Relaxed point defects in GaIn3O6 (Ia-3)

Each is one defect in a periodic cell, named by the atoms that it adds and removes. Nearby atoms may have rearranged, and its site needn't be the most stable one. Unless it was free, the lattice is the bulk crystal's, which may come from another functional.

One O vacancy (Ga8In24O47, charge +2), loosely relaxed in r2SCAN:
79
Lattice="0 0 -9.9351 0 9.9351 0 9.9351 0 0" pbc="T T T"
In 7.437 5.324 -9.928
In 2.481 9.587 -9.921
In 4.966 2.499 -9.568
In 9.919 7.46 -9.578
O 1.065 3.416 -8.791
O 1.599 6.177 -8.778
O 3.785 8.278 -8.774
O 8.32 8.734 -8.765
O 8.791 1.612 -8.726
O 6.569 3.762 -8.738
O 6.111 6.596 -8.731
O 3.364 1.208 -8.579
O 6.169 1.15 -8.309
O 3.707 3.812 -8.325
O 8.711 6.133 -8.312
O 1.217 8.794 -8.294
Ga 2.299 2.58 -7.626
In 4.728 9.755 -7.599
Ga 7.471 2.469 -7.459
In 5.292 4.984 -7.461
Ga 2.463 7.437 -7.478
In 0.314 5.016 -7.436
Ga 7.473 7.429 -7.447
In 9.591 9.929 -7.445
O 1.34 1.203 -6.574
O 8.701 3.798 -6.574
O 3.759 6.192 -6.594
O 6.223 8.739 -6.576
O 6.01 3.249 -6.17
O 1.629 3.772 -6.166
O 1.173 6.608 -6.169
O 8.802 8.308 -6.165
O 8.373 1.196 -6.12
O 6.573 6.122 -6.128
O 3.439 8.868 -6.145
In 0.013 2.5 -5.304
In 5 7.443 -5.302
In 7.451 4.604 -4.96
In 2.489 5.343 -4.974
In 2.4 0.258 -4.931
In 7.496 9.568 -4.949
In 9.914 7.418 -4.594
In 5.071 2.52 -4.481
O 6.64 1.201 -3.777
O 1.165 1.59 -3.753
O 8.78 3.344 -3.759
O 3.369 3.739 -3.846
O 8.302 6.166 -3.806
O 3.808 6.592 -3.768
O 6.149 8.316 -3.764
O 1.598 8.685 -3.784
O 3.802 1.123 -3.563
O 6.21 3.838 -3.304
O 1.207 6.103 -3.35
O 8.743 8.763 -3.327
Ga 2.458 2.507 -2.506
Ga 7.477 2.485 -2.452
In 4.61 4.984 -2.482
In 9.559 4.977 -2.479
Ga 2.473 7.438 -2.471
Ga 7.46 7.446 -2.474
In 5.348 9.916 -2.496
In 0.354 9.907 -2.445
O 1.192 3.8 -1.652
O 8.737 1.149 -1.614
O 6.173 6.123 -1.623
O 3.761 8.814 -1.629
O 6.108 1.609 -1.195
O 3.793 3.332 -1.221
O 8.3 3.763 -1.151
O 3.346 6.182 -1.176
O 8.771 6.582 -1.195
O 1.169 8.316 -1.181
O 6.594 8.727 -1.155
O 1.666 1.215 -1.146
In 9.906 2.487 -0.396
In 4.979 7.445 -0.396
In 2.445 4.648 -0.052
In 7.465 0.345 -0.006

One O vacancy (Ga8In24O47, charge +1, atomic moments summing to 0.6 μB), loosely relaxed in r2SCAN:
79
Lattice="0 0 -9.9351 0 9.9351 0 9.9351 0 0" pbc="T T T"
In 2.492 9.588 -9.92
In 4.966 2.495 -9.566
In 9.928 7.461 -9.581
O 1.078 3.411 -8.781
O 6.577 3.765 -8.762
O 1.612 6.184 -8.775
O 8.328 8.736 -8.768
O 8.791 1.614 -8.729
O 6.12 6.589 -8.735
O 3.815 8.316 -8.747
O 3.348 1.219 -8.618
O 6.17 1.155 -8.309
O 3.716 3.814 -8.32
O 8.719 6.134 -8.32
O 1.219 8.79 -8.301
Ga 2.32 2.574 -7.594
Ga 7.47 2.474 -7.46
In 5.307 4.976 -7.46
Ga 2.48 7.447 -7.468
Ga 7.47 7.436 -7.451
In 4.681 9.845 -7.495
In 0.323 5.015 -7.435
In 9.599 9.932 -7.442
O 1.32 1.194 -6.575
O 8.716 3.801 -6.579
O 3.765 6.165 -6.594
O 6.213 8.74 -6.584
O 6.062 3.283 -6.193
O 1.621 3.774 -6.159
O 1.174 6.602 -6.167
O 8.8 8.309 -6.167
O 8.366 1.195 -6.123
O 6.585 6.134 -6.131
O 3.399 8.803 -6.129
In 0.012 2.493 -5.307
In 4.997 7.44 -5.311
In 7.437 4.59 -4.964
In 2.492 5.334 -4.972
In 7.48 9.568 -4.958
In 2.478 0.317 -4.925
In 4.996 2.447 -4.593
In 9.928 7.434 -4.596
O 6.62 1.188 -3.789
O 1.161 1.602 -3.753
O 8.772 3.342 -3.764
O 3.349 3.739 -3.838
O 8.303 6.161 -3.815
O 3.811 6.586 -3.769
O 6.145 8.307 -3.763
O 1.617 8.715 -3.797
O 3.775 1.14 -3.407
O 6.161 3.787 -3.356
O 1.207 6.116 -3.349
O 8.743 8.762 -3.334
Ga 2.466 2.501 -2.489
Ga 7.452 2.477 -2.478
In 4.61 4.961 -2.495
In 9.563 4.971 -2.492
Ga 2.482 7.447 -2.479
Ga 7.458 7.441 -2.483
In 0.359 9.917 -2.459
In 5.349 9.916 -2.484
O 8.731 1.148 -1.619
O 1.191 3.806 -1.642
O 6.17 6.114 -1.632
O 3.767 8.794 -1.618
O 6.115 1.609 -1.192
O 3.793 3.342 -1.204
O 8.294 3.763 -1.17
O 3.351 6.179 -1.177
O 8.776 6.581 -1.202
O 1.172 8.318 -1.188
O 6.601 8.718 -1.153
O 1.645 1.214 -1.134
In 9.902 2.489 -0.394
In 4.978 7.444 -0.38
In 7.46 0.347 -0.001
In 2.455 4.647 -0.041
In 7.441 5.325 -0.004

One Ga vacancy (Ga7In24O48, charge -3), relaxed in r2SCAN:
79
Lattice="0 0 -9.9351 0 9.9351 0 9.9351 0 0" pbc="T T T"
In 7.455 0.38 -9.91
In 2.438 4.612 -9.934
In 7.498 5.325 -9.916
In 4.97 2.533 -9.58
In 0.027 7.452 -9.553
O 3.669 1.014 -9.059
O 0.88 3.664 -8.919
O 6.693 3.765 -8.767
O 8.314 8.726 -8.782
O 8.83 1.587 -8.729
O 1.636 6.24 -8.748
O 6.176 6.607 -8.748
O 3.805 8.21 -8.731
O 3.954 4.09 -8.63
O 6.244 1.185 -8.302
O 8.744 6.158 -8.28
O 1.209 8.826 -8.348
In 4.615 0.001 -7.5
Ga 7.453 2.484 -7.45
In 5.349 4.985 -7.465
Ga 2.486 7.451 -7.45
In 0.357 4.966 -7.401
Ga 7.454 7.451 -7.45
In 9.558 9.917 -7.435
O 8.663 3.782 -6.599
O 3.763 6.075 -6.552
O 6.163 8.744 -6.62
O 1.018 0.878 -6.271
O 6.077 3.38 -6.172
O 1.168 6.693 -6.17
O 8.731 8.295 -6.152
O 3.336 8.662 -6.153
O 8.214 1.202 -6.134
O 6.593 6.176 -6.119
O 4.091 1.304 -5.983
O 1.302 3.954 -5.84
In 0.001 2.434 -5.321
In 4.945 7.45 -5.348
In 2.534 0.355 -4.967
In 7.452 4.587 -4.991
In 7.409 9.577 -4.985
In 2.469 5.348 -4.948
In 4.987 2.467 -4.587
In 0.019 7.496 -4.609
O 3.382 3.761 -3.858
O 6.611 1.185 -3.76
O 8.746 3.315 -3.773
O 8.311 6.17 -3.816
O 3.816 6.591 -3.759
O 6.12 8.309 -3.765
O 1.656 8.743 -3.775
O 1.186 1.632 -3.693
O 6.178 3.814 -3.345
O 1.187 6.175 -3.327
O 8.735 8.784 -3.34
O 3.767 1.165 -3.242
In 0.383 0.024 -2.481
Ga 2.486 2.483 -2.483
Ga 7.453 2.483 -2.483
In 4.589 4.943 -2.485
In 9.579 4.95 -2.528
Ga 2.486 7.451 -2.483
Ga 7.453 7.451 -2.483
In 5.328 0.016 -2.438
O 1.205 3.802 -1.724
O 8.729 1.153 -1.62
O 6.171 6.118 -1.625
O 3.785 8.727 -1.639
O 3.786 3.335 -1.273
O 6.161 1.651 -1.193
O 8.296 3.782 -1.207
O 3.316 6.16 -1.191
O 8.787 6.593 -1.201
O 1.155 8.312 -1.207
O 1.589 1.206 -1.107
O 6.596 8.733 -1.149
In 9.919 2.501 -0.379
In 4.952 7.406 -0.356
In 2.503 9.554 -0.017

One Ga vacancy (Ga7In24O48, charge -2, atomic moments summing to 0.9 μB), relaxed in r2SCAN:
79
Lattice="0 0 -9.9351 0 9.9351 0 9.9351 0 0" pbc="T T T"
In 7.462 0.373 -9.922
In 7.496 5.328 -9.922
In 4.988 2.538 -9.593
In 0.016 7.458 -9.56
O 3.68 1.019 -9.061
O 0.878 3.675 -8.913
O 6.689 3.764 -8.765
O 1.629 6.243 -8.756
O 8.319 8.731 -8.779
O 8.83 1.596 -8.724
O 6.175 6.606 -8.748
O 3.803 8.214 -8.729
O 3.947 4.089 -8.64
O 6.248 1.177 -8.31
O 8.741 6.16 -8.282
O 1.213 8.827 -8.34
Ga 7.454 2.484 -7.451
In 5.351 4.99 -7.472
Ga 2.486 7.451 -7.451
In 4.628 9.918 -7.505
In 0.344 4.983 -7.396
Ga 7.454 7.451 -7.45
In 9.555 9.912 -7.429
O 8.66 3.791 -6.59
O 3.758 6.075 -6.561
O 6.166 8.742 -6.618
O 1.023 0.877 -6.26
O 6.077 3.371 -6.177
O 1.169 6.687 -6.171
O 8.732 8.296 -6.153
O 8.217 1.204 -6.137
O 6.588 6.17 -6.121
O 3.343 8.66 -6.145
O 4.094 1.293 -5.988
O 1.292 3.947 -5.84
In 9.919 2.428 -5.308
In 4.956 7.444 -5.341
In 2.539 0.343 -4.951
In 7.445 4.594 -4.978
In 7.412 9.575 -4.979
In 2.463 5.352 -4.943
In 4.992 2.461 -4.583
In 0.013 7.494 -4.606
O 3.373 3.757 -3.859
O 6.61 1.186 -3.761
O 8.744 3.318 -3.77
O 8.31 6.172 -3.817
O 3.814 6.587 -3.764
O 6.12 8.308 -3.763
O 1.653 8.74 -3.773
O 1.179 1.625 -3.689
O 6.172 3.812 -3.35
O 1.187 6.173 -3.328
O 8.733 8.785 -3.339
O 3.765 1.167 -3.247
In 0.377 0.012 -2.474
Ga 2.486 2.483 -2.482
Ga 7.454 2.483 -2.483
In 4.595 4.956 -2.492
In 9.576 4.956 -2.525
Ga 2.486 7.452 -2.483
Ga 7.454 7.452 -2.482
In 5.331 0.01 -2.441
O 1.207 3.8 -1.718
O 8.735 1.155 -1.616
O 6.173 6.118 -1.627
O 3.784 8.73 -1.638
O 3.794 3.342 -1.276
O 6.163 1.649 -1.196
O 8.296 3.782 -1.204
O 3.318 6.163 -1.193
O 8.787 6.594 -1.203
O 1.158 8.316 -1.202
O 1.599 1.21 -1.106
O 6.597 8.731 -1.148
In 9.915 2.506 -0.383
In 4.958 7.409 -0.36
In 2.433 4.625 -0.015
In 2.508 9.55 -0.022

One In vacancy (Ga8In23O48, charge -3), loosely relaxed in r2SCAN:
79
Lattice="0 0 -9.9351 0 9.9351 0 9.9351 0 0" pbc="T T T"
In 7.41 0.375 -9.875
In 2.507 4.598 -9.922
In 2.546 9.581 -9.828
In 0.013 7.456 -9.574
In 4.926 2.371 -9.461
O 3.189 1.337 -8.857
O 6.589 3.789 -8.789
O 1.585 6.148 -8.788
O 3.689 8.132 -8.807
O 8.329 8.727 -8.794
O 8.842 1.618 -8.737
O 1.14 3.381 -8.736
O 6.146 6.579 -8.74
O 6.25 1.202 -8.311
O 3.77 3.854 -8.314
O 8.725 6.135 -8.312
O 1.164 8.767 -8.303
In 9.571 0 -7.454
Ga 2.507 2.458 -7.451
Ga 7.429 2.454 -7.464
In 0.348 4.966 -7.452
In 5.342 4.968 -7.452
Ga 2.507 7.477 -7.454
Ga 7.429 7.481 -7.442
O 1.164 1.169 -6.603
O 8.725 3.799 -6.591
O 3.77 6.081 -6.589
O 6.25 8.734 -6.597
O 6.146 3.355 -6.165
O 1.14 6.552 -6.17
O 8.842 8.318 -6.169
O 8.329 1.207 -6.115
O 3.69 1.801 -6.099
O 1.585 3.785 -6.115
O 6.589 6.147 -6.115
O 3.189 8.598 -6.05
In 4.926 7.565 -5.446
In 0.013 2.476 -5.329
In 2.545 0.353 -5.077
In 7.454 4.605 -4.971
In 2.507 5.337 -4.983
In 7.41 9.56 -5.031
In 4.959 2.474 -4.64
In 0.039 7.475 -4.61
O 6.605 1.202 -3.813
O 1.183 1.611 -3.783
O 8.781 3.347 -3.76
O 3.34 3.781 -3.78
O 8.332 6.17 -3.811
O 3.834 6.603 -3.785
O 6.114 8.308 -3.764
O 1.629 8.756 -3.783
O 8.729 8.782 -3.356
O 3.785 1.149 -3.346
O 6.173 3.801 -3.347
O 1.214 6.135 -3.343
In 0.379 -0.001 -2.485
In 5.343 -0.001 -2.485
Ga 2.512 2.457 -2.482
Ga 7.444 2.47 -2.472
In 4.608 4.967 -2.486
In 9.59 4.968 -2.486
Ga 2.512 7.477 -2.489
Ga 7.444 7.465 -2.499
O 8.729 1.152 -1.613
O 1.214 3.8 -1.63
O 6.174 6.134 -1.625
O 3.785 8.784 -1.623
O 1.629 1.178 -1.185
O 6.114 1.625 -1.207
O 3.833 3.334 -1.186
O 8.332 3.766 -1.163
O 3.34 6.153 -1.192
O 8.782 6.59 -1.211
O 1.183 8.321 -1.186
O 6.605 8.732 -1.156
In 0.039 2.462 -0.362
In 4.959 7.458 -0.33
In 7.454 5.33 0.001

One In vacancy (Ga8In23O48, charge -2, atomic moments summing to 0.9 μB), loosely relaxed in r2SCAN:
79
Lattice="0 0 -9.9351 0 9.9351 0 9.9351 0 0" pbc="T T T"
In 7.428 0.36 -9.896
In 2.502 4.599 -9.928
In 2.54 9.569 -9.84
In 0.012 7.449 -9.584
In 4.918 2.379 -9.473
O 3.208 1.313 -8.828
O 6.58 3.756 -8.78
O 1.587 6.146 -8.79
O 3.7 8.14 -8.794
O 8.328 8.725 -8.797
O 8.817 1.622 -8.734
O 1.143 3.372 -8.731
O 6.143 6.565 -8.745
O 6.25 1.181 -8.288
O 3.765 3.846 -8.315
O 8.725 6.123 -8.323
O 1.163 8.763 -8.31
In 9.575 0 -7.454
In 0.349 4.966 -7.452
In 5.33 4.968 -7.452
Ga 2.492 7.462 -7.462
Ga 7.445 7.468 -7.469
Ga 2.492 2.472 -7.443
Ga 7.444 2.466 -7.437
O 1.162 1.172 -6.596
O 8.725 3.809 -6.58
O 3.766 6.089 -6.588
O 6.251 8.754 -6.618
O 6.143 3.369 -6.16
O 1.143 6.561 -6.174
O 8.816 8.316 -6.174
O 8.328 1.208 -6.112
O 3.7 1.794 -6.112
O 1.587 3.786 -6.112
O 6.582 6.18 -6.124
O 3.208 8.622 -6.078
In 4.918 7.556 -5.433
In 0.011 2.483 -5.319
In 2.539 0.365 -5.065
In 7.45 4.62 -4.966
In 2.502 5.336 -4.977
In 7.429 9.575 -5.009
In 4.96 2.478 -4.634
In 0.034 7.473 -4.614
O 6.603 1.206 -3.802
O 1.183 1.611 -3.775
O 8.778 3.352 -3.758
O 3.342 3.779 -3.783
O 8.332 6.175 -3.814
O 3.832 6.606 -3.786
O 6.119 8.315 -3.785
O 1.638 8.754 -3.801
O 3.784 1.151 -3.35
O 8.737 8.782 -3.355
O 6.174 3.802 -3.345
O 1.213 6.138 -3.344
In 0.387 0 -2.484
In 5.337 0 -2.485
Ga 2.511 2.46 -2.478
Ga 7.447 2.476 -2.469
In 4.609 4.967 -2.486
In 9.592 4.968 -2.486
Ga 2.511 7.474 -2.492
Ga 7.447 7.459 -2.503
O 8.737 1.153 -1.615
O 1.213 3.798 -1.629
O 6.175 6.133 -1.628
O 3.784 8.783 -1.62
O 1.638 1.181 -1.166
O 6.12 1.618 -1.185
O 3.831 3.331 -1.185
O 8.332 3.761 -1.159
O 3.342 6.155 -1.191
O 8.778 6.585 -1.213
O 1.183 8.321 -1.194
O 6.603 8.727 -1.167
In 0.034 2.464 -0.358
In 4.96 7.455 -0.337
In 7.45 5.315 -0.005

One interstitial O atom (Ga8In24O49, charge -2), relaxed in r2SCAN:
81
Lattice="0 0 -9.9351 0 9.9351 0 9.9351 0 0" pbc="T T T"
O 0.017 0.017 -9.92
In 7.482 5.355 -9.898
In 2.345 9.561 -9.868
In 4.963 2.457 -9.579
In 9.892 7.614 -9.537
O 3.315 1.186 -8.769
O 1.169 3.315 -8.751
O 6.531 3.81 -8.778
O 1.623 6.139 -8.772
O 8.657 1.842 -8.702
O 6.107 6.594 -8.703
O 3.795 8.31 -8.714
O 8.121 8.726 -8.634
O 6.14 1.163 -8.316
O 3.755 3.8 -8.31
O 8.736 6.168 -8.283
O 1.235 8.656 -8.095
In 9.562 0.069 -7.593
Ga 2.475 2.475 -7.461
In 0.36 4.961 -7.48
In 5.303 4.989 -7.459
In 4.603 9.922 -7.457
Ga 7.406 2.526 -7.449
Ga 2.489 7.405 -7.411
Ga 7.431 7.475 -7.381
O 1.186 1.168 -6.621
O 8.729 3.853 -6.571
O 3.77 6.124 -6.547
O 6.149 8.805 -6.508
O 3.801 1.627 -6.182
O 6.125 3.389 -6.167
O 8.31 1.222 -6.142
O 1.628 3.753 -6.136
O 6.569 6.192 -6.097
O 1.157 6.53 -6.126
O 8.795 8.338 -6.116
O 3.365 8.727 -6.084
In 9.922 2.48 -5.333
In 4.97 7.485 -5.278
In 2.459 0.358 -4.975
In 7.485 4.659 -4.966
In 2.478 5.302 -4.948
In 7.503 9.601 -4.938
In 4.991 2.475 -4.634
In 0.039 7.481 -4.581
O 6.598 1.232 -3.829
O 1.165 1.621 -3.798
O 8.806 3.428 -3.788
O 3.391 3.769 -3.815
O 8.336 6.206 -3.777
O 1.653 8.735 -3.769
O 3.838 6.569 -3.745
O 6.16 8.333 -3.73
O 3.813 1.156 -3.405
O 6.194 3.838 -3.369
O 1.234 6.106 -3.342
O 8.776 8.791 -3.291
In 5.358 0.037 -2.455
Ga 2.528 2.487 -2.533
Ga 7.476 2.555 -2.506
In 4.66 4.97 -2.454
Ga 2.555 7.43 -2.461
Ga 7.487 7.485 -2.451
In 9.603 4.998 -2.434
In 0.4 9.891 -2.322
O 8.727 1.302 -1.817
O 1.225 3.793 -1.629
O 6.208 6.159 -1.602
O 3.822 8.794 -1.599
O 1.845 1.234 -1.281
O 6.169 1.651 -1.201
O 3.855 3.366 -1.21
O 8.793 6.645 -1.161
O 1.302 8.12 -1.211
O 8.34 3.82 -1.142
O 3.43 6.148 -1.133
O 6.647 8.774 -1.144
In 0.072 2.342 -0.375
In 4.999 7.502 -0.335
In 7.616 0.399 -0.045
In 2.481 4.603 -0.015

One interstitial O atom (Ga8In24O49, charge -1, atomic moments summing to 0.9 μB), loosely relaxed in r2SCAN:
81
Lattice="0 0 -9.9351 0 9.9351 0 9.9351 0 0" pbc="T T T"
O 0.021 0.015 -9.917
In 7.534 0.386 -9.925
In 7.468 5.343 -9.906
In 2.426 9.573 -9.925
In 4.964 2.473 -9.572
In 9.899 7.531 -9.559
O 3.321 1.196 -8.773
O 6.545 3.803 -8.769
O 1.621 6.161 -8.774
O 8.674 1.803 -8.692
O 1.174 3.34 -8.736
O 6.111 6.595 -8.707
O 3.786 8.313 -8.725
O 8.166 8.715 -8.652
O 6.141 1.169 -8.305
O 3.758 3.808 -8.305
O 8.733 6.147 -8.29
O 1.194 8.72 -8.21
In 9.535 0.064 -7.518
Ga 2.481 2.484 -7.454
In 0.359 4.97 -7.462
In 4.599 9.93 -7.456
Ga 7.415 2.53 -7.436
In 5.311 4.988 -7.449
Ga 2.487 7.424 -7.437
Ga 7.432 7.464 -7.391
O 1.186 1.172 -6.616
O 8.731 3.851 -6.557
O 3.769 6.135 -6.566
O 6.149 8.803 -6.524
O 3.805 1.63 -6.177
O 6.126 3.383 -6.158
O 1.166 6.57 -6.155
O 8.298 1.229 -6.119
O 1.625 3.764 -6.127
O 6.575 6.19 -6.097
O 8.79 8.337 -6.122
O 3.34 8.733 -6.12
In 9.926 2.488 -5.325
In 4.965 7.485 -5.293
In 2.472 0.366 -4.978
In 7.475 4.645 -4.952
In 2.487 5.316 -4.961
In 7.489 9.594 -4.934
In 4.997 2.474 -4.619
In 0.035 7.473 -4.589
O 6.622 1.227 -3.794
O 1.17 1.622 -3.793
O 8.797 3.39 -3.757
O 3.387 3.771 -3.816
O 8.338 6.195 -3.786
O 3.837 6.576 -3.754
O 1.665 8.729 -3.793
O 6.155 8.33 -3.736
O 3.811 1.158 -3.389
O 1.232 6.108 -3.357
O 6.196 3.823 -3.347
O 8.776 8.788 -3.297
In 5.362 0.03 -2.457
Ga 2.528 2.498 -2.524
Ga 7.478 2.533 -2.475
In 4.654 4.971 -2.463
In 9.603 4.99 -2.45
Ga 2.546 7.427 -2.475
Ga 7.48 7.475 -2.461
In 0.428 9.895 -2.397
O 8.769 1.236 -1.699
O 1.23 3.814 -1.622
O 6.205 6.151 -1.607
O 3.82 8.79 -1.609
O 1.797 1.245 -1.264
O 6.176 1.647 -1.188
O 3.851 3.365 -1.206
O 8.787 6.621 -1.176
O 1.285 8.157 -1.222
O 8.343 3.797 -1.139
O 3.418 6.156 -1.143
O 6.64 8.763 -1.141
In 0.064 2.428 -0.353
In 4.998 7.486 -0.342
In 2.495 4.616 -0.007

One interstitial Ga atom (Ga9In24O48, charge +3), relaxed in r2SCAN:
81
Lattice="0 0 -9.9351 0 9.9351 0 9.9351 0 0" pbc="T T T"
In 5.003 2.498 -9.607
In 9.912 7.491 -9.596
O 9.125 1.453 -8.819
O 1.2 3.244 -8.756
O 6.641 3.74 -8.766
O 1.607 6.21 -8.764
O 8.236 8.679 -8.757
Ga 1.253 1.247 -8.687
O 3.248 1.177 -8.746
O 6.116 6.56 -8.731
O 3.804 8.272 -8.748
O 1.128 9.105 -8.474
O 6.215 1.171 -8.331
O 3.812 3.833 -8.316
O 8.735 6.129 -8.325
Ga 7.397 7.404 -7.45
In 4.615 9.917 -7.473
Ga 7.38 2.513 -7.368
In 0.33 4.999 -7.438
In 5.374 4.983 -7.447
Ga 2.559 7.389 -7.425
In 9.376 9.758 -7.316
Ga 2.748 2.752 -7.191
O 1.176 1.19 -6.689
O 8.737 3.774 -6.607
O 3.781 6.101 -6.581
O 6.149 8.776 -6.589
O 6.097 3.356 -6.151
O 1.166 6.637 -6.196
O 3.327 8.74 -6.162
O 8.268 1.19 -6.138
O 3.831 1.623 -6.13
O 1.621 3.808 -6.104
O 6.584 6.167 -6.119
O 8.692 8.217 -6.115
In 9.916 2.464 -5.322
In 4.974 7.451 -5.315
In 7.449 4.622 -4.96
In 2.489 5.372 -4.955
In 2.496 0.332 -4.938
In 7.407 9.554 -4.925
In 4.978 2.488 -4.56
In 0 7.454 -4.588
O 6.562 1.205 -3.821
O 8.777 3.35 -3.787
O 3.351 3.778 -3.833
O 8.304 6.187 -3.821
O 3.818 6.583 -3.771
O 6.116 8.304 -3.751
O 1.612 8.734 -3.808
O 1.169 1.605 -3.726
O 6.166 3.816 -3.353
O 1.206 6.115 -3.376
O 3.74 1.163 -3.297
O 8.727 8.78 -3.339
Ga 7.406 2.487 -2.54
Ga 2.511 2.553 -2.541
In 4.621 4.973 -2.487
In 9.555 5.013 -2.529
Ga 2.488 7.396 -2.534
Ga 7.45 7.449 -2.487
In 5.351 9.934 -2.482
In 0.342 9.909 -2.447
O 8.682 1.179 -1.702
O 1.191 3.804 -1.664
O 3.825 8.69 -1.722
O 6.187 6.114 -1.633
O 1.18 8.235 -1.257
O 6.132 1.609 -1.201
O 3.778 3.33 -1.196
O 8.219 3.821 -1.243
O 3.349 6.15 -1.163
O 8.781 6.596 -1.21
O 6.599 8.726 -1.155
O 1.476 1.129 -0.842
In 9.764 2.619 -0.564
In 5.014 7.406 -0.383
In 2.623 9.374 -0.18
In 7.495 0.34 -0.026
In 2.467 4.616 -0.02
In 7.455 5.348 -0.001

One interstitial Ga atom (Ga9In24O48, charge +1), loosely relaxed in r2SCAN:
81
Lattice="0 0 -9.9351 0 9.9351 0 9.9351 0 0" pbc="T T T"
In 5.003 2.498 -9.612
In 9.918 7.487 -9.598
O 3.266 1.187 -8.756
O 9.069 1.487 -8.775
O 1.176 3.269 -8.755
O 6.641 3.743 -8.774
O 1.6 6.214 -8.769
O 3.812 8.28 -8.756
Ga 1.252 1.257 -8.684
O 6.115 6.566 -8.729
O 8.256 8.687 -8.75
O 1.162 9.065 -8.446
O 6.215 1.166 -8.34
O 3.804 3.84 -8.331
O 8.727 6.133 -8.321
In 4.628 9.912 -7.476
Ga 7.411 2.493 -7.398
In 0.329 5 -7.439
In 5.369 4.975 -7.448
Ga 2.539 7.411 -7.443
Ga 7.399 7.403 -7.448
In 9.405 9.738 -7.287
Ga 2.748 2.741 -7.192
O 1.188 1.179 -6.671
O 8.738 3.772 -6.603
O 3.775 6.104 -6.592
O 6.156 8.769 -6.592
O 6.105 3.342 -6.163
O 1.162 6.638 -6.194
O 3.332 8.736 -6.164
O 8.279 1.179 -6.127
O 3.845 1.604 -6.132
O 1.609 3.801 -6.096
O 6.575 6.16 -6.118
O 8.681 8.195 -6.106
In 9.915 2.46 -5.309
In 4.967 7.449 -5.321
In 7.45 4.615 -4.971
In 2.489 5.368 -4.963
In 2.499 0.325 -4.933
In 7.406 9.55 -4.927
In 4.978 2.487 -4.567
In 0.003 7.451 -4.583
O 6.569 1.207 -3.821
O 8.771 3.346 -3.782
O 3.346 3.773 -3.836
O 8.302 6.183 -3.824
O 3.819 6.575 -3.777
O 6.115 8.3 -3.753
O 1.615 8.726 -3.801
O 1.168 1.597 -3.72
O 6.162 3.818 -3.363
O 1.209 6.115 -3.37
O 3.743 1.162 -3.295
O 8.725 8.778 -3.334
In 5.354 0 -2.486
Ga 2.496 2.541 -2.529
Ga 7.406 2.488 -2.538
In 4.617 4.967 -2.49
In 9.553 5.01 -2.532
Ga 2.49 7.399 -2.532
Ga 7.447 7.445 -2.49
In 0.339 9.916 -2.448
O 8.689 1.187 -1.68
O 1.182 3.809 -1.661
O 3.831 8.682 -1.74
O 6.184 6.114 -1.636
O 8.197 3.831 -1.257
O 6.135 1.613 -1.211
O 3.774 3.334 -1.202
O 3.346 6.155 -1.169
O 8.781 6.601 -1.212
O 1.188 8.255 -1.248
O 6.602 8.724 -1.156
O 1.485 1.16 -0.863
In 9.741 2.651 -0.533
In 5.01 7.405 -0.385
In 2.649 9.403 -0.195
In 7.489 0.337 -0.019
In 2.462 4.627 -0.025
In 7.452 5.353 0

One interstitial Ga atom (Ga9In24O48, charge +2, atomic moments summing to 0.7 μB), relaxed in r2SCAN:
81
Lattice="0 0 -9.9351 0 9.9351 0 9.9351 0 0" pbc="T T T"
In 5.002 2.497 -9.609
In 9.914 7.489 -9.596
O 9.09 1.473 -8.797
O 1.189 3.253 -8.757
O 6.641 3.742 -8.771
O 1.604 6.212 -8.766
O 3.805 8.274 -8.751
O 8.243 8.682 -8.755
O 3.253 1.182 -8.748
Ga 1.255 1.255 -8.682
O 6.115 6.562 -8.73
O 1.14 9.085 -8.459
O 6.214 1.169 -8.336
O 3.808 3.835 -8.32
O 8.731 6.131 -8.323
In 4.62 9.915 -7.475
Ga 7.401 2.504 -7.39
In 0.33 4.999 -7.44
In 5.371 4.979 -7.447
Ga 2.547 7.401 -7.431
Ga 7.398 7.403 -7.449
In 9.389 9.75 -7.306
Ga 2.753 2.747 -7.187
O 1.183 1.188 -6.685
O 8.74 3.773 -6.606
O 3.776 6.104 -6.587
O 6.152 8.772 -6.59
O 6.105 3.348 -6.161
O 1.164 6.637 -6.195
O 3.329 8.739 -6.162
O 8.274 1.184 -6.134
O 3.839 1.615 -6.129
O 1.619 3.805 -6.101
O 6.58 6.165 -6.118
O 8.688 8.208 -6.112
In 9.917 2.461 -5.318
In 4.97 7.449 -5.318
In 7.451 4.619 -4.968
In 2.49 5.37 -4.958
In 2.498 0.328 -4.935
In 7.408 9.553 -4.925
In 4.982 2.488 -4.566
In 0.001 7.453 -4.587
O 6.566 1.206 -3.82
O 8.774 3.348 -3.786
O 3.351 3.775 -3.836
O 8.303 6.185 -3.822
O 3.819 6.58 -3.773
O 6.116 8.303 -3.752
O 1.613 8.731 -3.803
O 1.17 1.601 -3.723
O 6.166 3.818 -3.358
O 1.208 6.115 -3.374
O 3.743 1.164 -3.296
O 8.726 8.779 -3.337
In 5.351 0 -2.482
Ga 2.507 2.55 -2.539
Ga 7.405 2.488 -2.539
In 4.62 4.97 -2.489
In 9.555 5.011 -2.53
Ga 2.489 7.398 -2.533
Ga 7.449 7.448 -2.488
In 0.34 9.913 -2.445
O 8.684 1.182 -1.693
O 1.187 3.802 -1.665
O 3.825 8.688 -1.727
O 6.186 6.115 -1.634
O 1.183 8.242 -1.253
O 6.133 1.612 -1.207
O 3.776 3.332 -1.199
O 8.21 3.825 -1.249
O 3.348 6.151 -1.166
O 8.781 6.598 -1.211
O 6.6 8.725 -1.156
O 1.473 1.137 -0.843
In 9.753 2.631 -0.549
In 5.012 7.407 -0.383
In 2.631 9.386 -0.184
In 7.491 0.34 -0.024
In 2.463 4.62 -0.022
In 7.455 5.35 -0.001
